Relaxed point defects in Zr6Ru7Ga17 (Fm-3m)

Each is one defect in a periodic cell, named by the atoms that it adds and removes. Nearby atoms may have rearranged, and its site needn't be the most stable one. Unless it was free, the lattice is the bulk crystal's, which may come from another functional.

One Zr vacancy (Ga34Ru14Zr11), relaxed in r2SCAN:
59
Lattice="-6.1869 -6.1869 0 6.1869 -6.1869 0 0 0 12.3738" pbc="T T T"
Ru 3.098 -9.217 0
Zr 0.091 -9.026 0
Ga -0.114 -6.187 0
Zr 2.804 -6.187 0
Ru 5.968 -6.187 0
Zr 0.091 -3.348 0
Ru 3.098 -3.156 0
Ga -4.543 -7.605 1.45
Ga -4.543 -4.769 1.45
Ga -1.555 -10.779 1.59
Ga -1.892 -7.836 1.632
Ga -1.892 -4.538 1.632
Ga -1.555 -1.595 1.59
Ga 1.948 -8.117 1.936
Ga 1.948 -4.257 1.936
Zr 0.051 -6.187 2.807
Ru -0.004 -9.236 3.031
Ru -0.004 -3.138 3.031
Ru 3.08 -6.187 3.12
Ru -3.061 -6.187 3.169
Zr -6.16 -6.187 3.419
Ga 1.897 -10.437 4.239
Ga 1.897 -1.937 4.239
Ga -1.889 -10.458 4.268
Ga -1.889 -1.916 4.268
Ga -1.536 -7.755 4.618
Ga -1.536 -4.619 4.618
Ga 1.558 -7.74 4.675
Ga 1.558 -4.634 4.675
Zr -0.003 -9.64 6.187
Ru -3.088 -9.269 6.187
Ga -6.158 -6.187 6.187
Zr -3.43 -6.187 6.187
Ru 0.025 -6.187 6.187
Zr 3.493 -6.187 6.187
Ru -3.088 -3.104 6.187
Zr -0.003 -2.734 6.187
Ga 1.558 -7.74 7.699
Ga 1.558 -4.634 7.699
Ga -1.536 -7.755 7.756
Ga -1.536 -4.619 7.756
Ga -1.889 -10.458 8.105
Ga 1.897 -10.437 8.135
Ga -1.889 -1.916 8.105
Ga 1.897 -1.937 8.135
Zr -6.16 -6.187 8.955
Ru -3.061 -6.187 9.205
Ru -0.004 -9.236 9.342
Ru 3.08 -6.187 9.253
Ru -0.004 -3.138 9.342
Zr 0.051 -6.187 9.567
Ga 1.948 -8.117 10.438
Ga 1.948 -4.257 10.438
Ga -1.892 -7.836 10.741
Ga -1.892 -4.538 10.741
Ga -1.555 -10.779 10.784
Ga -1.555 -1.595 10.784
Ga -4.543 -7.605 10.924
Ga -4.543 -4.769 10.924

One Ru vacancy (Ga34Ru13Zr12), relaxed in r2SCAN:
59
Lattice="-6.1869 -6.1869 0 6.1869 -6.1869 0 0 0 12.3738" pbc="T T T"
Zr 0 -8.838 0
Zr -2.651 -6.187 0
Ga 0 -6.187 0
Zr 2.651 -6.187 0
Zr 0 -3.536 0
Ru -3.093 -3.093 0
Ru 3.093 -3.093 0
Ga -4.629 -4.629 1.529
Ga 4.629 -4.629 1.529
Ga -1.558 -1.558 1.529
Ga 1.558 -1.558 1.529
Ga -1.916 -8.103 1.931
Ga 1.916 -8.103 1.931
Ga -1.916 -4.271 1.931
Ga 1.916 -4.271 1.931
Zr 0 -6.187 2.692
Ru 0 -9.34 3.077
Ru -3.153 -6.187 3.077
Ru 3.153 -6.187 3.077
Ru 0 -3.034 3.077
Zr 0 0 3.481
Ga -4.258 -4.258 4.275
Ga 4.258 -4.258 4.275
Ga -1.929 -1.929 4.275
Ga 1.929 -1.929 4.275
Ga -1.538 -7.725 4.611
Ga 1.538 -7.725 4.611
Ga -1.538 -4.649 4.611
Ga 1.538 -4.649 4.611
Zr 0 -9.608 6.187
Zr -3.422 -6.187 6.187
Ru 0 -6.187 6.187
Zr 3.422 -6.187 6.187
Ru -3.093 -3.093 6.187
Ru 3.093 -3.093 6.187
Zr 0 -2.765 6.187
Ga 0 0 6.187
Ga -1.538 -7.725 7.763
Ga 1.538 -7.725 7.763
Ga -1.538 -4.649 7.763
Ga 1.538 -4.649 7.763
Ga -4.258 -4.258 8.098
Ga 4.258 -4.258 8.098
Ga -1.929 -1.929 8.098
Ga 1.929 -1.929 8.098
Zr 0 0 8.893
Ru 0 -9.34 9.297
Ru -3.153 -6.187 9.297
Ru 3.153 -6.187 9.297
Ru 0 -3.034 9.297
Zr 0 -6.187 9.682
Ga -1.916 -8.103 10.443
Ga 1.916 -8.103 10.443
Ga -1.916 -4.271 10.443
Ga 1.916 -4.271 10.443
Ga -4.629 -4.629 10.845
Ga 4.629 -4.629 10.845
Ga -1.558 -1.558 10.845
Ga 1.558 -1.558 10.845

One Ga vacancy (Ga33Ru14Zr12), relaxed in r2SCAN:
59
Lattice="-6.1869 -6.1869 0 6.1869 -6.1869 0 0 0 12.3738" pbc="T T T"
Zr 0.036 -8.862 0.004
Zr -2.676 -6.15 0.004
Zr 2.709 -6.213 0.058
Zr -0.027 -3.477 0.058
Ru -4.75 -4.749 1.386
Ga -1.289 -10.875 1.473
Ga -4.689 -7.475 1.473
Ga -1.517 -1.516 1.592
Ga -1.964 -8.15 1.948
Ga 1.979 -4.206 1.934
Ga 1.963 -8.284 1.962
Ga -2.099 -4.223 1.962
Zr -0.005 -6.191 2.628
Ru 3.128 -6.189 3.015
Ru -0.003 -3.058 3.015
Ru -0.034 -9.151 3.205
Ru -2.965 -6.22 3.205
Zr -6.138 -6.136 3.516
Ga -4.194 -4.193 4.055
Ga 4.238 -4.25 4.225
Ga 1.935 -1.948 4.225
Ga -1.905 -1.904 4.278
Ga 1.516 -4.67 4.617
Ga -1.492 -7.678 4.733
Ga 1.539 -7.632 4.657
Ga -1.446 -4.647 4.657
Zr 0.061 -9.655 6.11
Zr -3.469 -6.125 6.11
Ru -3.107 -3.105 6.143
Zr 3.44 -6.143 6.203
Ru 3.073 -3.113 6.169
Zr 0.043 -2.746 6.203
Ga -0.012 -0.011 6.213
Ru 0.038 -6.148 6.414
Ga -1.568 -7.753 7.718
Ga 1.582 -7.771 7.753
Ga -1.585 -4.604 7.753
Ga 1.605 -4.58 7.799
Ga -1.865 -10.435 8.07
Ga -4.25 -8.05 8.07
Ga -4.256 -4.255 8.117
Ga -1.894 -1.893 8.063
Zr -6.156 -6.154 8.905
Ru 3.135 -6.171 9.27
Ru 0.015 -3.051 9.27
Ru 0.021 -9.335 9.351
Ru -3.149 -6.165 9.351
Zr 0.011 -6.174 9.543
Ga -1.885 -8.071 10.449
Ga 1.95 -8.087 10.429
Ga -1.902 -4.236 10.429
Ga 1.886 -4.299 10.492
Ga 4.601 -4.616 10.82
Ga 1.57 -1.584 10.82
Ga -1.476 -1.475 10.803
Ga -4.67 -4.669 11.057
Ga 0.031 -6.155 12.286
Ru -2.926 -2.925 12.318
Ru -3.077 -9.263 12.362
